Relaxed structures from a DFT study of Si on Hf's site next to a vacancy of O in HfO2 (P21/c)

They can include metastable forms and reference structures, such as a clean host or a free molecule. Learned potentials proposed many of the starting structures, and made any amorphous part.

A periodic cell (Hf47O95Si, charge +2), relaxed in r2SCAN:
143
Lattice="-4.2421 10.3633 -5.2226 4.2421 10.3633 5.2226 11.0983 -5.1817 -5.2226" pbc="T T T"
Hf 7.712 7.554 -8.968
O 6.054 6.647 -8.07
O 6.681 9.178 -7.764
O 6.77 4.301 -7.483
O 8.442 6.683 -7.085
O 8.479 1.775 -7.007
O 3.413 6.915 -7.039
Hf 5.076 8.063 -6.886
Hf 5.128 2.832 -6.683
Hf -0.032 7.989 -6.746
Si 7.596 5.382 -6.459
Hf 7.303 0.224 -6.318
Hf 2.218 5.42 -6.308
Hf 2.179 10.582 -6.312
Hf 7.312 10.586 -6.316
O 9.026 -0.855 -6.042
O 3.942 4.362 -6.031
O 8.993 9.443 -6.015
O -1.225 9.452 -5.991
O 3.892 9.525 -6.039
O 8.849 4.468 -5.862
O 10.859 -3.852 -5.375
O 5.723 1.227 -5.366
O 10.867 1.341 -5.345
O 0.64 6.518 -5.324
O 10.788 6.487 -5.322
O 0.618 11.701 -5.327
O 5.763 11.684 -5.329
O 10.849 11.673 -5.345
O 6.704 6.155 -5.241
O 6.145 8.921 -5.168
O 1.11 9.039 -5.101
O 6.073 3.645 -4.993
O 8.084 0.929 -4.451
O 3.009 6.11 -4.45
O -2.16 11.272 -4.46
O 8.044 11.189 -4.378
O 2.936 11.253 -4.409
Hf 9.786 -0.169 -4.168
Hf 4.633 10.165 -4.161
Hf 4.671 4.881 -4.112
Hf 9.906 4.897 -4.061
Hf -0.458 10.167 -4.134
Hf 9.785 10.153 -4.149
Hf 9.779 15.409 -4.088
Hf 6.877 2.344 -3.671
Hf 12.021 2.34 -3.685
Hf 1.774 7.562 -3.706
Hf 6.836 7.631 -3.685
Hf 11.995 7.565 -3.706
Hf 1.765 12.749 -3.689
Hf 12.03 12.735 -3.708
Hf 6.927 12.754 -3.668
O 8.63 8.519 -3.513
O 8.53 -1.608 -3.413
O 3.452 3.484 -3.389
O 8.544 3.591 -3.355
O 3.466 8.68 -3.399
O -1.67 13.809 -3.365
O 8.707 13.828 -3.38
O 3.467 13.858 -3.381
O -1.67 8.725 -3.333
O 5.296 6.463 -2.81
O 5.3 1.25 -2.729
O 10.41 1.297 -2.732
O 10.425 6.412 -2.736
O 0.155 6.484 -2.711
O 0.192 11.63 -2.715
O 5.336 11.62 -2.727
O 10.455 11.693 -2.736
O 5.318 16.809 -2.72
O 5.777 -1.258 -2.502
O 0.676 3.945 -2.519
O 10.941 3.91 -2.491
O 0.67 9.117 -2.476
O 5.824 9.086 -2.535
O 10.862 9.125 -2.512
O 0.648 14.267 -2.473
O 5.82 14.292 -2.497
O 5.77 3.919 -2.439
O 7.712 6.722 -2.006
O 2.508 1.69 -1.839
O 7.632 1.716 -1.784
O 12.741 1.702 -1.79
O 2.51 6.881 -1.819
O 12.712 6.928 -1.803
O 2.515 12.085 -1.794
O 7.642 12.117 -1.766
O 2.512 17.236 -1.828
Hf -0.896 2.819 -1.541
Hf 4.209 2.798 -1.5
Hf 9.333 2.805 -1.495
Hf -0.901 7.995 -1.527
Hf 4.207 7.983 -1.531
Hf 9.342 7.955 -1.542
Hf -0.917 13.142 -1.523
Hf 4.239 13.186 -1.518
Hf 1.33 0.218 -1.095
Hf 1.328 5.392 -1.096
Hf 6.448 5.378 -1.092
Hf 11.58 5.4 -1.067
Hf 1.34 10.601 -1.103
Hf 6.445 10.593 -1.092
Hf 1.324 15.753 -1.105
O 3.019 4.275 -0.773
O 13.286 4.326 -0.781
O 8.118 9.411 -0.842
O 3.017 9.472 -0.794
O 3.042 14.673 -0.787
O 8.142 4.267 -0.746
O 4.874 6.5 -0.147
O 9.975 6.506 -0.125
O 4.863 11.695 -0.119
O 0.233 3.846 0.085
O 10.494 3.842 0.126
O 5.351 3.851 0.145
O 0.182 9.011 0.121
O 5.343 9.031 0.099
O 10.47 9.006 0.094
O 0.235 14.192 0.101
O 5.373 14.221 0.108
O 0.231 19.396 0.19
O 2.068 6.034 0.809
O 7.218 6.105 0.751
O 12.284 6.072 0.809
O 2.033 11.218 0.809
O 7.19 11.233 0.779
O 2.079 16.456 0.798
Hf 3.777 4.94 1.107
Hf 8.908 4.962 1.096
Hf 3.78 10.14 1.09
Hf 8.899 10.133 1.072
Hf 3.8 15.337 1.081
Hf 6 7.551 1.511
Hf 11.086 7.568 1.515
Hf 5.996 12.724 1.51
O 2.6 8.645 1.826
O 7.699 8.657 1.818
O 2.596 13.841 1.794
O 4.434 6.429 2.486
O 4.421 11.627 2.476
O 4.91 9.099 2.741
Hf 3.355 8.003 3.729

A periodic cell (Hf47O95Si), relaxed in r2SCAN:
143
Lattice="-4.2421 10.3633 -5.2226 4.2421 10.3633 5.2226 11.0983 -5.1817 -5.2226" pbc="T T T"
Hf 7.713 7.524 -8.926
O 6.073 6.567 -8.122
O 6.578 3.855 -7.84
O 6.672 9.138 -7.721
O 3.403 6.898 -7.027
O 8.466 1.817 -6.949
O 8.388 6.942 -6.91
Hf 5.161 7.928 -6.787
Hf 5.136 2.853 -6.748
Hf -0.016 7.991 -6.744
Hf 7.312 0.217 -6.31
Hf 2.208 5.403 -6.315
Hf 2.224 10.566 -6.313
Hf 7.309 10.592 -6.311
O 9.055 -0.85 -6.051
O 3.897 4.314 -6.029
O -1.193 9.486 -6.011
O 3.932 9.479 -6.04
O 9.027 9.507 -6.008
Si 7.734 5.723 -5.923
O 6.107 6.404 -5.459
O 10.88 -3.864 -5.394
O 5.74 1.268 -5.35
O 10.884 1.306 -5.344
O 0.632 6.514 -5.32
O 10.836 6.508 -5.334
O 0.632 11.694 -5.33
O 5.733 11.695 -5.349
O 10.839 11.721 -5.331
O 1.126 9.026 -5.114
O 6.216 9.005 -5.109
O 6.113 3.71 -5.042
O 2.999 6.095 -4.455
O 8.062 0.863 -4.412
O 8.238 6.253 -4.362
O -2.168 11.24 -4.408
O 2.933 11.225 -4.408
O 8.055 11.255 -4.428
Hf 4.698 4.92 -4.165
Hf 4.655 10.154 -4.152
Hf 9.769 -0.226 -4.132
Hf -0.451 10.158 -4.136
Hf 9.775 10.167 -4.119
Hf 9.793 15.331 -4.106
Hf 9.817 4.988 -4.044
Hf 6.865 2.353 -3.714
Hf 11.981 2.358 -3.706
Hf 1.799 7.557 -3.722
Hf 6.875 7.625 -3.663
Hf 11.996 7.563 -3.688
Hf 1.758 12.738 -3.698
Hf 6.879 12.749 -3.687
Hf 11.943 12.812 -3.674
O 8.583 3.503 -3.461
O 8.578 -1.693 -3.41
O 3.471 3.499 -3.392
O 3.488 8.651 -3.414
O 8.572 8.724 -3.352
O -1.647 13.811 -3.368
O 3.472 13.819 -3.424
O 8.508 13.887 -3.402
O -1.647 8.69 -3.35
O 5.32 6.458 -2.787
O 5.304 1.262 -2.723
O 10.406 1.278 -2.74
O 10.434 6.438 -2.689
O 0.174 6.462 -2.717
O 0.171 11.626 -2.713
O 5.292 11.626 -2.726
O 10.441 11.593 -2.714
O 5.308 16.808 -2.714
O 5.789 -1.252 -2.499
O 0.68 3.946 -2.503
O 5.797 3.934 -2.468
O 10.926 3.927 -2.508
O 0.702 9.109 -2.512
O 5.794 9.12 -2.494
O 10.922 9.088 -2.489
O 0.676 14.293 -2.474
O 5.772 14.297 -2.498
O 2.514 1.724 -1.813
O 7.623 1.734 -1.792
O 12.724 1.716 -1.831
O 2.507 6.879 -1.819
O 7.618 6.909 -1.792
O 12.743 6.906 -1.801
O 2.491 12.087 -1.795
O 7.631 12.077 -1.811
O 2.497 17.276 -1.794
Hf -0.835 7.888 -1.596
Hf -0.877 2.801 -1.528
Hf 4.237 2.804 -1.517
Hf 9.331 2.809 -1.525
Hf 4.22 7.989 -1.524
Hf 9.34 8.005 -1.494
Hf -0.895 13.193 -1.498
Hf 4.224 13.175 -1.528
Hf 1.332 0.216 -1.105
Hf 1.354 5.368 -1.073
Hf 6.439 5.404 -1.091
Hf 11.57 5.403 -1.055
Hf 1.316 10.592 -1.104
Hf 6.452 10.603 -1.09
Hf 1.321 15.787 -1.066
O 3.042 4.282 -0.767
O 8.158 4.323 -0.817
O 13.268 4.299 -0.801
O 3.011 9.471 -0.807
O 8.139 9.474 -0.772
O 3.038 14.687 -0.808
O 4.86 6.507 -0.13
O 9.965 6.517 -0.1
O 4.86 11.696 -0.123
O 0.036 9.021 0.032
O 0.248 3.821 0.119
O 5.358 3.846 0.134
O 10.455 3.845 0.101
O 5.341 9.024 0.105
O 10.483 9.021 0.113
O 0.238 14.212 0.123
O 5.357 14.213 0.108
O 0.271 19.405 0.069
O 2.074 6.042 0.818
O 7.172 6.046 0.817
O 12.278 6.056 0.801
O 2.029 11.198 0.81
O 7.184 11.247 0.807
O 2.057 16.422 0.843
Hf 3.786 4.944 1.117
Hf 8.899 4.97 1.089
Hf 3.783 10.147 1.077
Hf 8.906 10.151 1.089
Hf 3.769 15.329 1.071
Hf 6.002 7.557 1.519
Hf 11.126 7.556 1.532
Hf 6.012 12.747 1.519
O 2.581 8.648 1.786
O 7.712 8.647 1.817
O 2.623 13.8 1.781
O 4.432 6.442 2.497
O 4.441 11.629 2.469
O 4.906 9.114 2.701
Hf 3.348 8.001 3.692

A periodic cell (Hf47O95Si, charge -1, net moment 1 μB), relaxed in r2SCAN:
143
Lattice="-4.2421 10.3633 -5.2226 4.2421 10.3633 5.2226 11.0983 -5.1817 -5.2226" pbc="T T T"
Hf 7.712 7.52 -8.913
O 6.087 6.553 -8.073
O 6.567 3.819 -7.865
O 6.688 9.109 -7.714
O 8.56 6.82 -7.008
O 3.354 6.918 -7.014
O 8.456 1.824 -6.946
Hf 5.125 2.863 -6.741
Hf 5.147 7.906 -6.733
Hf -0.014 7.995 -6.747
Hf 7.306 0.217 -6.311
Hf 2.192 5.404 -6.304
Hf 2.228 10.571 -6.316
Hf 7.308 10.575 -6.311
Si 8.145 5.407 -6.167
O 9.053 -0.844 -6.056
O 3.882 4.325 -6.034
O -1.189 9.491 -6.021
O 3.94 9.486 -6.034
O 9.043 9.497 -6.034
O 10.878 -3.858 -5.374
O 5.733 1.278 -5.355
O 10.864 1.331 -5.333
O 0.598 6.524 -5.325
O 10.873 6.54 -5.32
O 0.641 11.695 -5.342
O 5.738 11.704 -5.343
O 10.842 11.718 -5.327
O 5.589 6.624 -5.19
O 6.109 3.735 -5.053
O 1.126 9.028 -5.106
O 6.279 9.062 -5.112
O 8.121 6.055 -4.557
O 8.05 0.861 -4.411
O 2.889 6.025 -4.392
O -2.161 11.242 -4.428
O 2.946 11.224 -4.409
O 8.062 11.242 -4.416
Hf 4.7 4.979 -4.176
Hf 4.67 10.131 -4.152
Hf 9.758 -0.235 -4.122
Hf 9.766 10.142 -4.123
Hf -0.45 10.16 -4.139
Hf 9.796 15.333 -4.093
Hf 9.842 4.978 -4.047
Hf 6.857 2.372 -3.723
Hf 11.987 2.357 -3.692
Hf 6.836 7.537 -3.732
Hf 1.773 7.554 -3.7
Hf 12.005 7.569 -3.688
Hf 1.771 12.733 -3.71
Hf 6.881 12.742 -3.686
Hf 11.944 12.792 -3.681
O 8.614 3.475 -3.474
O 8.568 -1.696 -3.422
O 3.472 3.475 -3.401
O 3.482 8.636 -3.413
O 8.599 8.62 -3.439
O -1.645 8.681 -3.369
O -1.641 13.819 -3.38
O 3.476 13.824 -3.422
O 8.499 13.89 -3.401
O 5.305 1.257 -2.734
O 10.413 1.255 -2.727
O 5.299 6.426 -2.665
O 10.443 6.436 -2.702
O 0.155 6.477 -2.698
O 0.2 11.631 -2.726
O 5.293 11.609 -2.725
O 10.435 11.572 -2.716
O 5.29 16.805 -2.722
O 5.788 -1.249 -2.5
O 5.807 3.924 -2.477
O 10.938 3.912 -2.479
O 0.682 3.95 -2.497
O 0.682 9.122 -2.489
O 5.805 9.085 -2.515
O 10.912 9.08 -2.492
O 0.697 14.3 -2.487
O 5.77 14.292 -2.493
O 7.653 6.831 -1.881
O 2.513 1.72 -1.814
O 7.621 1.733 -1.798
O 12.732 1.723 -1.809
O 2.487 6.908 -1.786
O 12.744 6.91 -1.793
O 2.496 12.095 -1.794
O 7.625 12.076 -1.806
O 2.498 17.28 -1.797
Hf -0.874 2.807 -1.523
Hf 4.228 2.814 -1.535
Hf 9.335 2.802 -1.521
Hf -0.876 7.968 -1.539
Hf 4.226 7.978 -1.52
Hf 9.326 7.98 -1.532
Hf -0.85 13.207 -1.516
Hf 4.224 13.177 -1.52
Hf 1.331 0.217 -1.103
Hf 1.33 5.39 -1.072
Hf 6.431 5.393 -1.085
Hf 11.575 5.4 -1.051
Hf 1.329 10.595 -1.093
Hf 6.445 10.587 -1.104
Hf 1.328 15.788 -1.063
O 3.041 4.303 -0.783
O 8.158 4.304 -0.813
O 13.28 4.308 -0.795
O 3.033 9.494 -0.811
O 8.137 9.457 -0.81
O 3.042 14.689 -0.806
O 4.857 6.513 -0.09
O 9.967 6.514 -0.113
O 4.865 11.692 -0.125
O 0.243 3.828 0.122
O 5.355 3.846 0.126
O 10.46 3.848 0.112
O 0.146 9.022 0.094
O 5.353 9.021 0.098
O 10.473 9.021 0.104
O 0.259 14.227 0.122
O 5.342 14.206 0.113
O 0.278 19.405 0.067
O 2.064 6.037 0.826
O 7.187 6.065 0.797
O 12.277 6.053 0.813
O 2.053 11.209 0.821
O 7.181 11.23 0.795
O 2.058 16.413 0.844
Hf 3.782 4.951 1.108
Hf 8.904 4.968 1.086
Hf 3.793 10.149 1.079
Hf 8.908 10.147 1.077
Hf 3.779 15.342 1.087
Hf 6 7.556 1.524
Hf 11.124 7.56 1.531
Hf 6.024 12.748 1.517
O 2.601 8.641 1.789
O 7.715 8.647 1.806
O 2.628 13.808 1.789
O 4.43 6.439 2.51
O 4.441 11.63 2.479
O 4.919 9.114 2.699
Hf 3.352 7.999 3.698
